Relaxed point defects in Li4Ca4Sb3As (P-62m)

Each is one defect in a periodic cell, named by the atoms that it adds and removes. Nearby atoms may have rearranged, and its site needn't be the most stable one. Unless it was free, the lattice is the bulk crystal's, which may come from another functional.

As in place of one Ca atom (As10Ca35Li36Sb27, charge -3), relaxed in r2SCAN+rVV10:
108
Lattice="0 0 13.4089 14.9336 0 0 7.4668 12.9329 0" pbc="T T T"
Li 14.029 1.537 0.001
Sb 11.17 2.196 0.003
Sb 14.948 4.319 0.02
Li 12.928 6.47 0.007
Li 17.836 7.978 -0.001
Li 14.098 11.524 0.015
Li 5.452 6.47 0.125
Li 6.332 1.876 0.535
Li 3.144 4.831 0.504
Ca 11.726 0.022 2.229
Ca 4.384 0.111 2.235
Ca 1.58 2.578 2.231
Ca 8.904 2.681 2.234
As 4.371 2.969 2.237
Ca 12.711 3.865 2.23
Ca 8.13 6.416 2.232
As 11.196 6.499 2.23
Ca 15.661 6.499 2.229
As 18.56 6.882 2.229
Ca 12.757 9.114 2.227
Ca 20.232 9.232 2.229
Ca 9.08 10.175 2.228
Ca 16.52 10.2 2.227
Sb 7.441 12.849 2.231
As 14.991 12.877 2.231
Li 3.134 4.84 3.995
Li 6.4 1.771 4.08
Li 5.451 6.457 4.326
Sb 14.952 4.321 4.441
Li 12.928 6.469 4.449
Li 14.096 11.51 4.441
Li 9.096 0.025 4.46
Li 14.03 1.538 4.46
Sb 11.17 2.197 4.458
Sb 7.501 4.353 4.491
Li 10.322 4.989 4.494
Li 10.369 7.919 4.46
Li 17.836 7.979 4.458
Sb 7.485 8.608 4.463
Sb 14.927 8.625 4.47
Sb 11.243 10.75 4.467
Sb 18.65 10.813 4.494
Li 21.497 11.383 4.492
Li 9.25 12.877 4.537
Sb 3.682 2.034 4.773
Ca 15.719 6.456 6.645
Ca 11.737 0.029 6.711
Ca 8.912 2.622 6.671
Ca 5.242 3.885 6.681
Ca 12.718 3.857 6.684
Ca 8.167 6.435 6.698
As 3.775 6.503 6.707
As 11.212 6.483 6.709
Ca 5.274 9.101 6.685
Ca 12.752 9.065 6.699
Ca 9.064 10.198 6.7
Ca 16.457 10.273 6.698
As 15.022 12.875 6.742
Sb 22.358 12.91 6.724
Ca 16.479 2.721 6.752
Ca 12.022 12.894 6.756
Li 1.818 -0.001 8.938
Li 6.642 1.476 8.932
Li 14.005 1.55 8.934
Sb 3.775 2.159 8.941
Sb 11.161 2.209 8.935
Sb 7.457 4.305 8.938
Sb 14.919 4.366 8.936
Li 2.93 5.027 8.934
Li 10.333 4.98 8.94
Li 5.46 6.484 8.936
Li 12.937 6.472 8.935
Li 10.378 7.91 8.937
Li 17.852 7.947 8.932
Sb 7.486 8.595 8.935
Sb 14.966 8.572 8.931
Sb 11.247 10.731 8.933
Sb 18.664 10.753 8.93
Li 14.167 11.402 8.932
Li 21.49 11.369 8.933
Li 16.636 12.906 8.926
Ca 16.472 2.721 11.118
As 3.775 6.512 11.148
Ca 12.035 12.893 11.118
As 15.033 12.856 11.094
Sb 22.352 12.91 11.145
Ca 11.728 0.026 11.155
Ca 8.9 2.609 11.203
Ca 5.237 3.886 11.199
Ca 12.715 3.855 11.185
Ca 8.169 6.438 11.173
As 11.217 6.487 11.161
Ca 15.72 6.457 11.222
Ca 5.274 9.108 11.179
Ca 12.754 9.072 11.17
Ca 9.067 10.201 11.169
Ca 16.463 10.266 11.164
Sb 3.667 2.033 13.099
Li 9.249 12.877 13.333
Li 9.084 0.032 13.404
Sb 7.502 4.362 13.379
Li 10.323 4.99 13.376
Li 10.372 7.921 13.406
Sb 7.484 8.609 13.404
Sb 14.929 8.625 13.393
Sb 11.245 10.758 13.406
Sb 18.649 10.813 13.372
Li 21.496 11.384 13.377

As in place of one Ca atom (As10Ca35Li36Sb27, charge -5), relaxed in r2SCAN+rVV10:
108
Lattice="0 0 13.4089 14.9336 0 0 7.4668 12.9329 0" pbc="T T T"
Sb 7.451 4.347 0.015
Li 5.424 6.491 0.019
Li 12.885 6.479 0.03
Sb 14.905 8.618 0.011
Li 13.897 11.473 0.334
Li 6.414 1.233 0.568
Li 10.34 12.898 0.836
Ca 11.584 0.031 2.236
Sb 14.882 0.01 2.236
As 8.371 0.077 2.236
Ca 1.584 2.695 2.234
Ca 9.093 2.769 2.235
Ca 5.199 3.846 2.236
Ca 12.728 3.805 2.235
As 11.19 6.428 2.235
Ca 8.174 6.477 2.235
Ca 15.603 6.503 2.236
As 18.634 6.522 2.235
Ca 20.19 9.152 2.235
Ca 12.61 9.278 2.234
Ca 9.093 10.28 2.234
Ca 16.471 10.276 2.236
As 12.517 12.569 2.241
Li 10.309 12.897 3.646
Li 6.422 1.238 3.91
Li 13.887 11.469 4.135
Li 12.885 6.478 4.439
Li 9.217 0.02 4.538
Li 14.062 1.515 4.471
Sb 11.217 2.22 4.526
Sb 7.451 4.347 4.458
Sb 14.908 4.358 4.474
Li 10.345 4.98 4.493
Li 17.773 5.052 4.521
Li 5.423 6.492 4.45
Li 10.295 7.883 4.544
Li 17.79 7.973 4.476
Sb 7.43 8.598 4.478
Sb 14.902 8.618 4.46
Sb 18.661 10.737 4.519
Li 21.53 11.439 4.472
Sb 3.7 2.395 4.555
Sb 11.087 10.484 4.677
Ca 11.927 12.92 6.557
As 7.477 -0.001 6.727
Ca 11.728 0.014 6.715
Ca 8.897 2.616 6.652
Ca 16.471 2.668 6.697
Ca 12.724 3.809 6.727
Ca 5.237 3.868 6.698
As 11.182 6.387 6.749
Ca 8.161 6.452 6.693
Ca 15.624 6.492 6.693
As 18.646 6.515 6.732
Ca 12.667 9.038 6.735
Ca 20.174 9.115 6.711
Ca 16.359 10.323 6.664
Sb 14.819 0.021 6.755
Ca 8.956 10.283 6.752
Li 1.773 0.018 8.94
Li 9.096 -0.001 8.939
Li 6.577 1.456 8.942
Li 13.953 1.536 8.939
Sb 3.753 2.132 8.938
Sb 11.095 2.178 8.938
Sb 7.439 4.316 8.939
Sb 14.94 4.346 8.941
Li 10.312 4.942 8.938
Li 17.81 5.001 8.939
Li 12.881 6.428 8.94
Li 5.411 6.483 8.939
Li 10.331 7.919 8.939
Li 17.783 7.974 8.937
Sb 7.432 8.577 8.938
Sb 14.915 8.613 8.939
Sb 11.212 10.817 8.936
Sb 18.57 10.752 8.94
Li 21.403 11.427 8.939
Li 14.038 11.469 8.941
Sb 14.815 0.021 11.122
As 11.182 6.392 11.131
As 18.647 6.513 11.146
Ca 12.674 9.037 11.143
Ca 8.953 10.283 11.126
Ca 11.727 0.013 11.161
Ca 8.895 2.616 11.229
Ca 1.538 2.665 11.182
Ca 12.722 3.808 11.151
Ca 5.239 3.87 11.181
Ca 8.158 6.45 11.186
Ca 15.624 6.496 11.186
Ca 20.175 9.117 11.166
Ca 16.36 10.32 11.215
As 14.943 12.929 11.158
Ca 11.923 12.919 11.324
Sb 11.086 10.484 13.204
Li 9.219 0.02 13.342
Sb 3.699 2.397 13.326
Li 10.293 7.885 13.335
Li 14.06 1.513 13.407
Sb 11.218 2.219 13.352
Sb 14.906 4.358 13.402
Li 10.346 4.982 13.388
Li 17.773 5.053 13.361
Li 17.792 7.974 13.406
Sb 7.43 8.597 13.402
Sb 18.662 10.739 13.358
Li 21.528 11.44 13.407

Sb in place of one Li atom (As9Ca36Li35Sb28, charge +4), loosely relaxed in r2SCAN+rVV10:
108
Lattice="0 0 13.4089 14.9336 0 0 7.4668 12.9329 0" pbc="T T T"
Li 13.943 1.64 0.003
Li 17.802 5.06 0
Li 5.398 6.441 -0.001
Li 12.863 6.485 -0.001
Li 10.339 7.87 -0.001
Sb 7.48 8.595 -0.001
Sb 18.616 10.724 -0.001
Li 21.41 11.29 0.003
Sb 9.298 12.932 0.002
Li 16.644 12.93 0
Sb 0.01 -0.001 2.245
Ca 8.941 2.659 2.249
Ca 12.687 3.884 2.244
Ca 8.13 6.427 2.246
As 18.611 6.444 2.229
As 11.142 6.48 2.23
Ca 15.597 6.494 2.249
Ca 20.151 9.045 2.245
Ca 16.409 10.271 2.25
As 15.02 12.931 2.242
Ca 19.11 12.93 2.214
Ca 16.524 2.832 2.282
Ca 9.063 10.096 2.285
Ca 12.064 12.926 2.348
Ca 5.258 3.915 2.371
Ca 12.72 9.008 2.378
Li 9.161 -0.001 4.486
Li 6.66 1.496 4.514
Sb 3.757 2.157 4.472
Sb 11.19 2.17 4.458
Sb 7.479 4.317 4.484
Sb 14.915 4.345 4.473
Li 10.326 4.99 4.473
Li 17.803 5.037 4.504
Li 12.9 6.447 4.515
Li 5.433 6.481 4.511
Li 10.333 7.888 4.504
Li 17.795 7.938 4.474
Sb 7.447 8.583 4.474
Sb 14.947 8.611 4.488
Sb 11.224 10.77 4.472
Sb 18.656 10.759 4.458
Li 14.127 11.43 4.515
Li 9.312 12.931 4.509
Li 14.015 1.65 4.565
Li 6.549 11.278 4.563
Ca 8.979 2.638 6.703
Ca 16.508 2.756 6.703
Ca 5.278 3.867 6.703
Ca 12.69 3.872 6.703
As 3.723 6.449 6.703
Ca 8.172 6.443 6.703
As 11.186 6.478 6.703
Ca 15.644 6.481 6.703
Ca 12.738 9.063 6.703
Ca 20.154 9.058 6.703
Ca 9.046 10.172 6.703
Ca 16.45 10.292 6.703
Sb 7.467 12.929 6.705
Ca 11.941 12.926 6.703
As 14.973 12.93 6.703
Ca 19.229 12.929 6.703
Li 14.014 1.653 8.839
Li 6.548 11.275 8.841
Li 6.659 1.496 8.892
Sb 3.759 2.157 8.935
Sb 7.479 4.316 8.922
Sb 14.914 4.345 8.938
Li 10.325 4.989 8.934
Li 17.803 5.038 8.903
Li 12.9 6.447 8.89
Li 5.433 6.481 8.893
Li 10.333 7.887 8.902
Li 17.795 7.938 8.934
Sb 7.447 8.583 8.933
Sb 14.947 8.611 8.919
Sb 11.226 10.769 8.935
Sb 18.657 10.759 8.949
Li 14.126 11.43 8.892
Li 9.316 12.929 8.897
Li 16.628 12.932 8.921
Sb 11.189 2.17 8.951
Ca 5.259 3.914 11.035
Ca 12.72 9.009 11.028
Ca 16.526 2.836 11.125
Ca 9.066 10.093 11.122
Ca 12.061 12.926 11.058
Sb 0.015 -0.001 11.166
Ca 8.941 2.659 11.158
Ca 12.687 3.883 11.163
Ca 8.13 6.427 11.162
As 18.611 6.445 11.178
As 11.143 6.48 11.177
Ca 15.597 6.494 11.159
Ca 20.151 9.047 11.163
Ca 16.412 10.271 11.156
As 15.019 12.931 11.166
Ca 19.11 12.928 11.193
Li 6.72 1.411 13.407
Sb 3.898 2.168 13.405
Sb 11.15 2.202 13.406
Sb 7.275 4.24 13.407
Sb 14.95 4.339 13.404
Li 10.339 4.984 13.407
Li 17.81 7.941 13.407
Sb 14.732 8.683 13.406
Sb 11.38 10.749 13.406
Li 14.189 11.523 13.406

Sb in place of one Li atom (As9Ca36Li35Sb28, charge -2), loosely relaxed in r2SCAN+rVV10:
108
Lattice="0 0 13.4089 14.9336 0 0 7.4668 12.9329 0" pbc="T T T"
Li 16.556 12.884 0.026
Li 14.129 11.459 0.062
Sb 6.642 1.307 0.705
Ca 5.257 3.864 2.13
Sb 14.881 0.002 2.233
Ca 4.411 0.056 2.181
Ca 8.88 2.636 2.156
Ca 16.445 2.738 2.232
Ca 12.671 3.84 2.221
Ca 8.21 6.519 2.234
As 11.225 6.51 2.236
Ca 15.594 6.452 2.228
As 18.626 6.538 2.232
Ca 5.307 9.128 2.228
Ca 12.782 9.125 2.235
Ca 16.589 10.038 2.245
Ca 9.058 10.239 2.222
Ca 19.137 12.909 2.239
As 15.249 12.512 2.475
Li 6.642 1.426 4.339
Li 2.897 5.006 4.444
Li 5.459 6.465 4.443
Li 1.794 0.021 4.455
Li 14.006 1.55 4.465
Sb 3.753 2.187 4.451
Sb 11.15 2.181 4.472
Sb 7.459 4.326 4.454
Sb 14.908 4.318 4.478
Li 10.322 4.986 4.452
Li 12.906 6.459 4.474
Li 10.381 7.941 4.462
Li 17.834 7.914 4.495
Sb 7.5 8.603 4.476
Sb 14.933 8.564 4.498
Sb 18.697 10.727 4.504
Sb 11.241 10.781 4.47
Li 6.582 11.385 4.481
Li 14.103 11.372 4.516
Li 16.693 12.886 4.551
Sb 0.011 0.01 6.706
Ca 4.467 0.029 6.688
Ca 11.788 0.008 6.707
Ca 8.928 2.612 6.687
Ca 1.599 2.72 6.714
Ca 5.262 3.842 6.699
Ca 12.672 3.831 6.707
As 3.739 6.449 6.697
Ca 8.189 6.443 6.712
Ca 15.64 6.445 6.696
As 11.198 6.479 6.701
Ca 5.293 9.073 6.697
Ca 12.729 9.081 6.707
Ca 9.076 10.225 6.71
Ca 16.455 10.267 6.688
As 14.957 12.906 6.664
Li 16.652 12.855 8.847
Li 6.658 1.413 8.907
Li 13.974 1.543 8.932
Sb 11.101 2.18 8.948
Sb 14.89 4.327 8.913
Li 17.827 5.016 8.941
Li 5.456 6.478 8.939
Li 12.903 6.468 8.925
Li 17.82 7.941 8.908
Li 10.401 7.958 8.938
Sb 7.501 8.619 8.918
Sb 14.937 8.57 8.894
Sb 18.684 10.731 8.89
Li 14.136 11.387 8.867
Li 21.505 11.388 8.913
Li 1.836 0.018 8.984
Sb 3.795 2.166 8.975
Sb 7.457 4.292 8.966
Li 10.308 4.96 8.975
Sb 11.264 10.824 8.95
As 15.121 12.658 10.9
Ca 16.409 2.713 11.104
Ca 8.238 6.534 11.114
As 11.248 6.531 11.149
As 18.62 6.559 11.142
Ca 16.502 10.182 11.125
Ca 12.641 3.833 11.169
Ca 5.207 3.967 11.229
Ca 15.588 6.468 11.153
Ca 5.299 9.149 11.151
Ca 12.782 9.155 11.161
Ca 9.078 10.27 11.168
Ca 19.124 12.925 11.155
Sb 22.309 12.924 11.151
Ca 4.745 0.134 11.399
Ca 8.692 2.456 11.399
Sb 3.491 2.373 13.331
Sb 7.458 4.66 13.348
Li 1.765 0.049 13.363
Li 13.975 1.548 13.395
Sb 11.136 2.172 13.407
Sb 14.84 4.348 13.39
Li 10.307 5.018 13.372
Li 17.726 5.084 13.381
Li 12.896 6.487 13.39
Li 5.445 6.601 13.387
Li 17.818 7.947 13.369
Li 10.377 7.958 13.393
Sb 14.946 8.583 13.393
Sb 7.496 8.689 13.391
Sb 18.672 10.731 13.389
Sb 11.243 10.781 13.407
Li 21.486 11.414 13.399

Sb in place of one Li atom (As9Ca36Li35Sb28, charge -4), loosely relaxed in r2SCAN+rVV10:
108
Lattice="0 0 13.4089 14.9336 0 0 7.4668 12.9329 0" pbc="T T T"
Li 1.809 -0.001 -0.001
Sb 9.23 0 0.004
Li 6.67 1.349 0.001
Sb 11.543 2.511 -0.001
Sb 7.49 4.273 -0.001
Sb 15.034 4.429 -0.001
Li 10.404 5.007 0.001
Li 17.869 7.917 0.001
Sb 7.568 8.5 0.002
Sb 14.96 8.653 -0.001
Sb 19.004 10.415 0.002
Li 14.136 11.583 0.002
Ca 8.967 2.277 2.03
Ca 16.437 10.652 2.03
Ca 19.288 12.928 2.032
Ca 16.531 2.804 2.235
Ca 5.333 3.731 2.235
Ca 8.231 6.367 2.22
Ca 15.696 6.556 2.221
Ca 12.797 9.201 2.235
Ca 9.072 10.127 2.235
Sb 7.562 12.93 2.236
Ca 12.759 3.961 2.272
As 3.773 6.355 2.264
As 11.24 6.572 2.264
Ca 5.285 8.972 2.272
Ca 11.695 12.929 2.283
As 14.472 12.93 2.566
Li 14.02 1.551 4.434
Sb 11.175 2.149 4.431
Li 10.349 4.94 4.433
Li 17.816 7.987 4.432
Sb 18.643 10.778 4.432
Li 21.487 11.377 4.434
Li 16.518 12.931 4.414
Sb 3.693 2.211 4.523
Sb 7.506 4.259 4.459
Sb 14.933 4.388 4.488
Li 2.903 5.017 4.483
Li 5.472 6.407 4.464
Li 12.939 6.523 4.465
Li 10.371 7.911 4.483
Sb 7.468 8.54 4.488
Sb 14.974 8.67 4.461
Sb 11.16 10.72 4.522
Li 9.237 12.932 4.509
Li 6.499 1.471 4.556
Li 13.965 11.456 4.557
Ca 8.967 2.574 6.703
Ca 16.458 2.76 6.703
Ca 12.694 3.83 6.704
Ca 5.275 3.857 6.704
Ca 8.194 6.386 6.704
As 3.745 6.464 6.704
As 11.212 6.464 6.704
Ca 15.66 6.536 6.704
Ca 12.737 9.074 6.704
Ca 20.156 9.1 6.704
Ca 9 10.173 6.704
Ca 16.439 10.357 6.703
Ca 11.863 12.928 6.702
As 14.916 12.93 6.704
Ca 19.221 12.927 6.704
Sb 22.373 12.93 6.705
Li 6.498 1.471 8.85
Li 13.966 11.458 8.849
Sb 3.691 2.209 8.885
Sb 7.506 4.257 8.95
Sb 14.933 4.391 8.919
Li 2.902 5.017 8.923
Li 5.471 6.406 8.944
Li 12.938 6.524 8.943
Li 10.37 7.911 8.923
Sb 7.468 8.538 8.918
Sb 14.974 8.673 8.948
Sb 11.159 10.721 8.884
Li 9.238 12.931 8.899
Li 14.02 1.551 8.976
Sb 11.174 2.151 8.976
Li 10.348 4.942 8.974
Li 17.815 7.986 8.974
Sb 18.643 10.778 8.974
Li 21.487 11.377 8.976
Li 16.516 12.931 8.994
As 14.471 12.93 10.841
Ca 12.757 3.963 11.131
As 3.774 6.354 11.142
As 11.241 6.573 11.143
Ca 5.285 8.967 11.13
Ca 11.695 12.928 11.123
Ca 16.529 2.805 11.172
Ca 5.335 3.729 11.172
Ca 8.231 6.369 11.189
Ca 15.697 6.555 11.188
Ca 12.798 9.203 11.172
Ca 9.07 10.127 11.172
Sb 7.561 12.93 11.172
Ca 8.965 2.274 11.38
Ca 16.437 10.656 11.381
Ca 19.286 12.926 11.375
Li 14.178 1.648 13.407
Sb 3.737 2.169 13.407
Li 2.954 4.995 13.407
Li 5.485 6.442 13.407
Li 12.954 6.493 13.407
Li 10.422 7.934 13.407
Sb 11.205 10.762 13.407
Li 6.712 11.277 13.407

Sb in place of one Li atom (As9Ca36Li35Sb28, charge -1, atomic moments summing to 0.4 μB), loosely relaxed in r2SCAN+rVV10:
108
Lattice="0 0 13.4089 14.9336 0 0 7.4668 12.9329 0" pbc="T T T"
Sb 11.111 2.173 0.001
Sb 11.257 10.808 -0.001
Li 14.148 11.478 0.033
Li 16.55 12.887 0.003
Sb 6.529 1.506 0.624
Ca 4.425 0.036 2.223
Ca 8.891 2.626 2.211
Ca 12.682 3.835 2.22
Ca 5.22 3.937 2.217
Ca 15.596 6.448 2.23
As 11.224 6.498 2.232
As 18.62 6.546 2.241
Ca 5.294 9.13 2.231
Ca 12.772 9.123 2.23
Ca 16.572 10.09 2.243
Ca 9.074 10.226 2.221
Ca 19.156 12.899 2.233
Sb 22.364 12.922 2.23
Ca 16.428 2.736 2.262
Ca 8.217 6.504 2.263
As 15.195 12.589 2.414
Li 6.632 1.441 4.365
Sb 3.75 2.186 4.449
Sb 7.459 4.328 4.45
Li 1.788 0.012 4.466
Li 14.007 1.541 4.469
Sb 11.156 2.174 4.459
Sb 14.902 4.32 4.475
Li 10.336 4.985 4.467
Li 17.812 5.021 4.468
Li 5.454 6.487 4.469
Li 12.91 6.462 4.474
Li 10.386 7.938 4.471
Li 17.825 7.929 4.495
Sb 7.5 8.606 4.474
Sb 14.934 8.574 4.483
Sb 18.693 10.731 4.49
Sb 11.243 10.777 4.461
Li 6.582 11.382 4.478
Li 14.117 11.383 4.506
Li 16.674 12.876 4.533
Sb 0.006 0.004 6.707
Ca 4.469 0.01 6.692
Ca 8.931 2.608 6.688
Ca 1.579 2.72 6.716
Ca 12.681 3.829 6.708
Ca 5.266 3.855 6.701
Ca 8.195 6.434 6.712
Ca 15.634 6.448 6.697
As 3.734 6.457 6.699
As 11.203 6.478 6.702
Ca 5.28 9.089 6.698
Ca 12.73 9.085 6.707
Ca 9.084 10.229 6.712
Ca 16.466 10.267 6.689
As 14.961 12.898 6.665
Ca 19.252 12.927 6.706
Li 6.657 1.413 8.896
Li 13.981 1.537 8.933
Sb 14.893 4.324 8.919
Li 17.82 5.021 8.931
Li 5.453 6.484 8.928
Li 12.909 6.466 8.928
Li 17.818 7.942 8.911
Li 10.403 7.951 8.935
Sb 7.503 8.614 8.924
Sb 14.939 8.57 8.9
Sb 18.688 10.727 8.894
Li 6.573 11.383 8.92
Li 14.144 11.384 8.873
Li 16.653 12.848 8.854
Li 1.827 0.009 8.974
Sb 3.789 2.166 8.969
Sb 11.112 2.173 8.951
Sb 7.457 4.295 8.963
Li 10.323 4.96 8.961
Sb 11.264 10.816 8.956
As 15.114 12.679 10.919
Ca 16.418 2.711 11.094
Ca 8.237 6.507 11.101
As 18.627 6.54 11.148
Ca 16.51 10.193 11.124
Ca 12.657 3.828 11.17
Ca 5.205 3.964 11.19
As 11.242 6.516 11.158
Ca 15.599 6.459 11.155
Ca 5.286 9.137 11.154
Ca 12.779 9.146 11.162
Ca 9.088 10.256 11.17
Ca 19.138 12.908 11.156
Sb 22.326 12.919 11.16
Ca 4.705 0.103 11.316
Ca 8.745 2.477 11.303
Li 1.772 0.026 13.372
Li 13.98 1.537 13.397
Sb 3.523 2.361 13.36
Sb 14.877 4.326 13.392
Sb 7.436 4.609 13.366
Li 10.323 5.007 13.381
Li 17.742 5.094 13.394
Li 12.907 6.48 13.39
Li 5.417 6.582 13.396
Li 10.388 7.948 13.393
Li 17.808 7.959 13.376
Sb 7.505 8.629 13.396
Sb 14.944 8.581 13.398
Sb 18.678 10.729 13.395
Li 21.492 11.396 13.398

Sb in place of one Li atom (As9Ca36Li35Sb28, charge -3, atomic moments summing to 0.4 μB), loosely relaxed in r2SCAN+rVV10:
108
Lattice="0 0 13.4089 14.9336 0 0 7.4668 12.9329 0" pbc="T T T"
Li 6.618 1.383 0
Sb 3.73 2.176 -0.001
Sb 7.494 4.266 0
Sb 15.019 4.423 -0.001
Li 2.946 5.006 -0.001
Li 10.399 4.981 0
Li 12.955 6.506 -0.001
Li 10.416 7.924 -0.001
Li 17.867 7.948 -0.001
Sb 7.553 8.506 0
Sb 14.965 8.658 0
Li 14.084 11.549 0
Sb 16.69 12.929 0.011
Ca 11.863 0 2.096
Ca 8.962 2.306 2.055
Ca 16.424 10.62 2.056
Ca 16.534 2.801 2.24
Ca 5.315 3.738 2.238
Ca 8.226 6.378 2.223
Ca 15.692 6.556 2.224
Ca 12.789 9.189 2.239
Ca 9.064 10.12 2.24
Sb 7.58 12.927 2.243
Ca 4.215 0.002 2.281
Ca 12.76 3.942 2.272
As 3.774 6.377 2.254
As 11.241 6.552 2.254
Ca 5.297 8.986 2.273
As 14.485 12.931 2.518
Li 14.034 1.554 4.444
Sb 11.176 2.15 4.435
Li 10.347 4.942 4.434
Li 17.816 7.986 4.434
Sb 18.644 10.778 4.436
Li 6.566 11.374 4.445
Li 16.52 12.931 4.437
Li 6.5 1.474 4.535
Sb 3.698 2.21 4.518
Sb 7.503 4.26 4.459
Sb 14.932 4.389 4.485
Li 2.902 5.023 4.484
Li 5.47 6.41 4.464
Li 12.938 6.519 4.464
Li 10.371 7.906 4.484
Sb 7.466 8.538 4.486
Sb 14.972 8.67 4.46
Sb 11.166 10.72 4.518
Li 13.966 11.455 4.535
Li 9.244 12.931 4.515
Ca 4.392 0.001 6.703
Ca 11.763 0 6.704
Ca 8.965 2.577 6.703
Ca 16.469 2.761 6.704
Ca 12.695 3.834 6.704
Ca 5.269 3.851 6.704
Ca 8.193 6.396 6.704
As 3.744 6.464 6.704
As 11.212 6.464 6.703
Ca 15.659 6.538 6.704
Ca 12.741 9.076 6.704
Ca 20.167 9.092 6.704
Ca 9 10.165 6.704
Ca 16.429 10.349 6.703
As 14.906 12.93 6.703
Sb 22.38 12.93 6.704
Li 6.499 1.473 8.87
Sb 3.697 2.21 8.889
Sb 7.505 4.258 8.948
Sb 14.932 4.391 8.922
Li 2.902 5.023 8.924
Li 5.47 6.409 8.944
Li 12.937 6.52 8.943
Li 10.371 7.907 8.924
Sb 7.466 8.537 8.922
Sb 14.972 8.671 8.947
Sb 11.165 10.721 8.89
Li 13.966 11.456 8.87
Li 9.244 12.931 8.892
Li 14.034 1.554 8.964
Sb 11.175 2.15 8.974
Li 10.346 4.943 8.973
Li 17.814 7.986 8.973
Sb 18.642 10.778 8.972
Li 6.566 11.374 8.964
Li 16.519 12.931 8.969
As 14.485 12.931 10.886
Ca 4.217 0.003 11.125
Ca 12.759 3.943 11.133
Ca 5.295 8.985 11.132
Ca 16.533 2.801 11.167
Ca 5.316 3.737 11.169
As 3.774 6.376 11.152
Ca 8.226 6.378 11.185
As 11.241 6.553 11.152
Ca 15.692 6.557 11.185
Ca 12.791 9.189 11.168
Ca 9.062 10.12 11.168
Sb 7.58 12.928 11.164
Ca 11.862 -0.001 11.311
Ca 8.958 2.299 11.357
Ca 16.421 10.626 11.356
Li 14.196 1.627 13.407
Sb 11.547 2.422 13.406
Li 5.486 6.427 13.407
Sb 19.009 10.508 13.407
Sb 11.2 10.754 13.407
Li 6.729 11.298 13.407
Li 9.28 12.93 13.407

Sb in place of one Ca atom (As9Ca35Li36Sb28, charge +1), loosely relaxed in r2SCAN+rVV10:
108
Lattice="0 0 13.4089 14.9336 0 0 7.4668 12.9329 0" pbc="T T T"
Li 9.159 -0.001 0.031
Li 6.603 1.475 -0.001
Sb 11.192 2.15 0.008
Sb 3.741 2.163 0.011
Sb 7.479 4.292 0.009
Sb 14.921 4.349 0.006
Li 2.893 5.011 -0.001
Li 10.343 5.002 0.017
Li 5.45 6.454 0
Li 12.918 6.478 -0.001
Li 17.811 7.929 0.016
Sb 7.457 8.583 0.009
Sb 14.946 8.641 0.012
Sb 11.207 10.769 0.008
Li 14.068 11.456 0
Ca 4.449 0.004 2.235
Sb 11.884 0.004 2.231
Ca 8.976 2.577 2.235
Ca 16.507 2.774 2.234
Ca 5.261 3.836 2.235
Ca 12.719 3.867 2.235
As 3.736 6.447 2.235
Ca 8.177 6.436 2.236
As 11.201 6.484 2.235
Ca 15.643 6.503 2.236
Ca 5.255 9.063 2.236
Ca 12.741 9.087 2.236
Ca 9.04 10.157 2.236
Ca 16.431 10.345 2.236
As 14.906 12.93 2.234
Sb 22.343 12.93 2.236
Li 17.811 7.935 4.448
Li 16.636 12.931 4.431
Li 1.784 0.001 4.518
Li 6.603 1.474 4.47
Li 14.031 1.563 4.5
Sb 11.194 2.147 4.468
Sb 3.741 2.163 4.459
Sb 7.48 4.292 4.458
Sb 14.923 4.349 4.463
Li 2.894 5.012 4.473
Li 10.345 4.999 4.451
Li 5.451 6.454 4.472
Li 12.918 6.478 4.472
Li 10.363 7.92 4.472
Sb 7.457 8.583 4.462
Sb 14.947 8.639 4.46
Sb 11.206 10.769 4.463
Sb 18.658 10.785 4.473
Li 21.496 11.369 4.5
Li 14.068 11.458 4.468
Ca 4.43 0.008 6.711
Ca 11.784 0.01 6.741
Ca 8.955 2.609 6.708
Ca 16.513 2.74 6.71
Ca 5.253 3.846 6.702
Ca 12.727 3.853 6.715
Ca 8.182 6.44 6.704
As 3.737 6.463 6.7
As 11.204 6.469 6.699
Ca 15.647 6.504 6.703
Ca 5.268 9.072 6.715
Ca 12.738 9.076 6.701
Ca 9.039 10.189 6.71
Ca 16.4 10.309 6.707
As 14.937 12.931 6.701
Sb 22.395 12.93 6.713
Li 1.798 0 8.939
Li 6.602 1.482 8.939
Li 14.042 1.563 8.939
Sb 3.759 2.172 8.94
Sb 11.17 2.188 8.943
Sb 7.464 4.303 8.945
Sb 14.938 4.354 8.941
Li 10.341 4.985 8.94
Li 17.829 5.018 8.938
Li 5.451 6.457 8.938
Li 12.919 6.475 8.938
Li 10.364 7.914 8.939
Li 17.809 7.947 8.94
Sb 7.47 8.579 8.936
Sb 14.933 8.629 8.937
Sb 18.635 10.745 8.935
Sb 11.226 10.759 8.937
Li 6.573 11.369 8.939
Li 14.066 11.449 8.939
Li 16.598 12.931 8.938
Ca 11.784 0.007 11.135
Ca 4.43 0.008 11.168
Sb 14.927 -0.001 11.167
Ca 8.953 2.611 11.17
Ca 16.513 2.739 11.169
Ca 5.25 3.845 11.177
Ca 12.73 3.856 11.165
Ca 8.182 6.444 11.175
As 3.734 6.462 11.182
As 11.201 6.468 11.182
Ca 15.645 6.505 11.176
Ca 5.269 9.071 11.163
Ca 12.738 9.074 11.176
Ca 9.038 10.188 11.167
Ca 16.406 10.309 11.17
As 14.938 12.931 11.177
Li 1.783 0 13.36
Li 14.031 1.562 13.379
Li 10.364 7.92 13.407
Sb 18.655 10.783 13.407
Li 6.563 11.369 13.378
